Relaxed point defects in Ag2Be3O4 (R-3m)

Each is one defect in a periodic cell, named by the atoms that it adds and removes. Nearby atoms may have rearranged, and its site needn't be the most stable one. Unless it was free, the lattice is the bulk crystal's, which may come from another functional.

One O vacancy (Ag24Be36O47), relaxed in r2SCAN:
107
Lattice="2.857 8.2475 -6.2821 -5.7141 6.598 6.2821 0 13.196 12.5641" pbc="T T T"
Be 1.387 7.356 -3.834
Be 2.609 9.637 -3.754
Be 1.432 5.718 -2.466
Be 1.388 10.742 -2.439
O 1.306 7.342 -2.147
O 0.014 9.895 -2.056
O 1.547 12.305 -2.115
Ag 0.05 4.86 -0.041
Ag -1.41 7.39 0
Ag 0.004 9.888 0.002
Ag -1.419 12.376 -0.001
Ag 1.434 12.379 0.031
O -1.501 7.465 2.132
O -2.838 9.776 2.081
O 0.007 9.898 2.055
O -1.339 12.407 2.143
O -2.92 14.742 2.074
O -1.315 2.505 2.175
O 0.036 4.83 2.174
O 1.315 12.44 2.155
O -0.043 14.733 2.151
Be -1.422 4.122 2.445
Be -2.848 6.567 2.445
Be -1.41 9.085 2.444
Be -0.008 11.513 2.467
Be -1.471 13.991 2.463
Be 1.424 14.046 2.463
Be -0.034 4.975 3.841
Be -1.408 7.413 3.805
Be -2.897 9.886 3.824
Be -1.474 12.332 3.826
Be 1.436 12.366 3.826
Be -0.036 14.86 3.809
Be 1.41 17.338 3.806
O -4.202 9.018 4.042
Be -1.423 17.319 4.03
O -2.847 6.707 4.11
O -1.529 9.011 4.109
O -0.01 11.659 4.142
O -1.356 13.952 4.14
O 1.305 13.98 4.133
O -2.814 16.599 4.057
O -1.492 18.884 4.058
O 1.543 18.934 4.138
O 0.016 6.583 4.227
O -2.873 11.528 4.202
O -0.039 16.522 4.172
Ag -5.678 6.639 6.272
Ag -2.877 6.638 6.264
Ag -0.006 6.613 6.283
Ag -1.464 9.074 6.261
Ag -2.873 11.494 6.272
Ag 0.006 11.533 6.28
Ag -4.289 13.987 6.281
Ag -1.426 13.998 6.278
Ag -2.862 16.48 6.283
Ag 0.005 16.493 6.251
Ag -1.417 18.99 6.279
Ag 1.449 18.98 6.274
Ag -4.261 9.059 6.803
O -0.01 16.5 8.297
O -2.883 21.457 8.338
O -1.337 9.162 8.43
O 0.037 11.44 8.424
O -2.786 11.646 8.357
O -4.173 14.089 8.427
O -1.497 14.118 8.412
O -2.868 16.399 8.428
O -1.362 19.033 8.422
O 1.299 18.987 8.407
O -0.019 21.319 8.423
Be -1.408 10.769 8.743
Be -2.808 13.258 8.734
Be -4.311 15.697 8.746
Be -1.4 15.713 8.734
Be -0.031 18.101 8.729
Be -1.481 20.634 8.743
Be -2.867 23.08 8.736
Be -4.177 11.067 8.809
Be 0.031 11.596 10.104
Be -4.294 14.021 10.109
Be -1.369 14.038 10.102
Be -2.859 16.529 10.102
Be -1.466 18.958 10.098
Be -0.015 21.453 10.107
Be -1.41 23.905 10.101
O -2.838 13.334 10.421
O -4.191 15.619 10.425
O -1.528 15.637 10.39
O -0.03 18.252 10.384
O -1.351 20.568 10.417
O -2.867 23.215 10.41
O -1.507 25.508 10.419
O 0.018 13.209 10.485
O -2.873 18.154 10.509
Ag -1.333 15.669 12.528
Ag -4.274 20.607 12.541
Ag -2.847 23.081 12.537
Ag -2.835 13.22 12.563
Ag -4.268 15.672 12.566
Ag -2.83 18.124 12.563
O -2.816 18.116 14.62
O -4.166 20.649 14.648
O -4.379 15.721 14.709
Be -4.238 17.329 15.024
Be -4.293 22.268 15
Be -4.291 20.65 16.387
